Relaxed surfaces of PbYCuS3 (Pnma)

Miller indices refer to the conventional cell with roughly a = 10.2 Å, b = 3.9 Å, c = 12.9 Å. A slab's termination, or an adsorbate's site, needn't be the most stable one. Unless it was free, the lattice is the bulk crystal's, which may come from another functional.

A (010) slab (12 Cu, 12 Pb, 36 S and 12 Y atoms), relaxed in r2SCAN+rVV10 with the first 24 atoms held:
72
Lattice="10.2299 0 0 0 12.8693 0 0 0 25.0617" pbc="T T F"
Pb 7.971 0.005 11.555
S 4.184 1.368 11.555
S 0.49 1.515 11.555
Cu 2.405 2.828 11.555
Cu 7.52 3.606 11.555
S 5.605 4.92 11.555
S 9.299 5.067 11.555
Pb 2.856 6.429 11.555
S 7.807 8.686 11.555
Y 0.178 9.521 11.555
Y 5.293 9.783 11.555
S 2.692 10.618 11.555
S 7.538 2.251 13.507
Y 4.937 3.087 13.507
Y 10.052 3.348 13.507
S 2.423 4.184 13.507
Pb 7.374 6.44 13.507
S 0.931 7.802 13.507
S 4.625 7.95 13.507
Cu 2.71 9.263 13.507
Cu 7.825 10.041 13.507
S 9.74 11.354 13.507
S 6.046 11.502 13.507
Pb 2.259 12.864 13.507
S 7.74 8.979 7.391
S 2.626 10.325 7.391
S 4.272 1.375 7.637
S 9.387 5.06 7.637
S 0.596 1.451 7.652
S 5.711 4.983 7.652
Pb 8.448 0.336 7.774
Pb 3.333 6.099 7.774
Y 0.121 9.471 7.805
Y 5.235 9.832 7.805
Cu 2.475 2.599 7.987
Cu 7.59 3.836 7.987
Pb 7.696 6.514 9.2
Pb 2.581 12.79 9.2
Y 4.976 3.085 9.536
Y 10.091 3.349 9.536
S 4.592 7.957 9.507
Cu 2.68 9.261 9.517
Cu 7.795 10.043 9.517
S 9.707 11.347 9.507
S 7.573 2.211 9.558
S 2.458 4.224 9.558
S 0.866 7.802 9.564
S 5.981 11.502 9.564
S 4.249 1.368 15.497
Cu 2.435 2.827 15.545
Cu 7.55 3.608 15.545
S 9.364 5.067 15.497
S 7.771 8.646 15.503
Y 0.139 9.52 15.526
Y 5.253 9.784 15.526
S 2.657 10.658 15.503
S 0.523 1.522 15.555
S 5.637 4.913 15.555
Pb 7.649 0.079 15.862
Pb 2.534 6.355 15.862
Cu 2.64 9.033 17.075
Cu 7.755 10.271 17.075
Y 4.994 3.037 17.257
Y 10.109 3.398 17.257
Pb 6.896 6.77 17.288
Pb 1.782 12.534 17.288
S 0.843 7.809 17.424
S 4.519 7.886 17.41
S 9.634 11.418 17.41
S 5.958 11.495 17.424
S 7.604 2.544 17.67
S 2.489 3.89 17.67

A (010) slab (20 Cu, 20 Pb, 60 S and 20 Y atoms), relaxed in r2SCAN+rVV10 with the first 48 atoms held:
120
Lattice="10.2299 0 0 0 12.8693 0 0 0 32.8711" pbc="T T F"
S 7.538 2.251 13.507
Y 4.937 3.087 13.507
Y 10.052 3.348 13.507
S 2.423 4.184 13.507
Pb 7.374 6.44 13.507
S 0.931 7.802 13.507
S 4.625 7.95 13.507
Cu 2.71 9.263 13.507
Cu 7.825 10.041 13.507
S 9.74 11.354 13.507
S 6.046 11.502 13.507
Pb 2.259 12.864 13.507
Pb 7.971 0.005 15.459
S 4.184 1.368 15.459
S 0.49 1.515 15.459
Cu 2.405 2.828 15.459
Cu 7.52 3.606 15.459
S 5.605 4.92 15.459
S 9.299 5.067 15.459
Pb 2.856 6.429 15.459
S 7.807 8.686 15.459
Y 0.178 9.521 15.459
Y 5.293 9.783 15.459
S 2.692 10.618 15.459
S 7.538 2.251 17.412
Y 4.937 3.087 17.412
Y 10.052 3.348 17.412
S 2.423 4.184 17.412
Pb 7.374 6.44 17.412
S 0.931 7.802 17.412
S 4.625 7.95 17.412
Cu 2.71 9.263 17.412
Cu 7.825 10.041 17.412
S 9.74 11.354 17.412
S 6.046 11.502 17.412
Pb 2.259 12.864 17.412
Pb 7.971 0.005 19.364
S 4.184 1.368 19.364
S 0.49 1.515 19.364
Cu 2.405 2.828 19.364
Cu 7.52 3.606 19.364
S 5.605 4.92 19.364
S 9.299 5.067 19.364
Pb 2.856 6.429 19.364
S 7.807 8.686 19.364
Y 0.178 9.521 19.364
Y 5.293 9.783 19.364
S 2.692 10.618 19.364
S 7.739 9.003 7.43
S 2.624 10.301 7.43
S 4.272 1.383 7.641
S 9.387 5.051 7.641
S 0.603 1.442 7.682
S 5.718 4.993 7.682
Pb 8.45 0.316 7.844
Pb 3.335 6.118 7.844
Y 0.119 9.47 7.862
Y 5.234 9.834 7.862
Cu 2.475 2.6 8.025
Cu 7.59 3.834 8.025
Pb 7.723 6.531 9.201
Pb 2.608 12.773 9.201
Y 4.983 3.084 9.543
Y 10.098 3.351 9.543
S 7.58 2.213 9.605
S 2.465 4.222 9.605
S 0.84 7.789 9.619
S 4.606 7.948 9.568
Cu 2.672 9.221 9.56
Cu 7.787 10.083 9.56
S 9.721 11.356 9.568
S 5.955 11.515 9.619
S 4.203 1.375 11.561
S 0.494 1.521 11.593
Cu 2.418 2.78 11.606
Cu 7.533 3.655 11.606
S 5.609 4.913 11.593
S 9.318 5.06 11.561
S 7.78 8.739 11.556
Y 0.161 9.504 11.6
Y 5.276 9.8 11.6
S 2.665 10.565 11.556
Pb 8.052 0.058 11.717
Pb 2.937 6.376 11.717
Pb 7.293 6.493 21.155
Pb 2.178 12.811 21.155
S 7.565 2.304 21.315
Y 4.954 3.07 21.271
Y 10.069 3.365 21.271
S 2.45 4.13 21.315
S 0.912 7.809 21.31
S 4.621 7.956 21.278
Cu 2.697 9.215 21.265
Cu 7.812 10.089 21.265
S 9.736 11.348 21.278
S 6.027 11.495 21.31
S 4.275 1.354 23.252
S 0.509 1.513 23.303
Cu 2.443 2.786 23.311
Cu 7.558 3.649 23.311
S 5.623 4.921 23.303
S 9.39 5.081 23.252
S 7.765 8.647 23.266
Y 0.132 9.518 23.328
Y 5.246 9.786 23.328
S 2.65 10.657 23.266
Pb 7.622 0.097 23.671
Pb 2.507 6.338 23.671
Cu 2.64 9.035 24.846
Cu 7.755 10.269 24.846
Y 4.996 3.035 25.009
Y 10.111 3.4 25.009
Pb 6.895 6.751 25.027
Pb 1.78 12.553 25.027
S 0.843 7.818 25.23
S 4.512 7.876 25.189
S 9.627 11.428 25.189
S 5.958 11.486 25.23
S 7.606 2.568 25.441
S 2.491 3.866 25.441
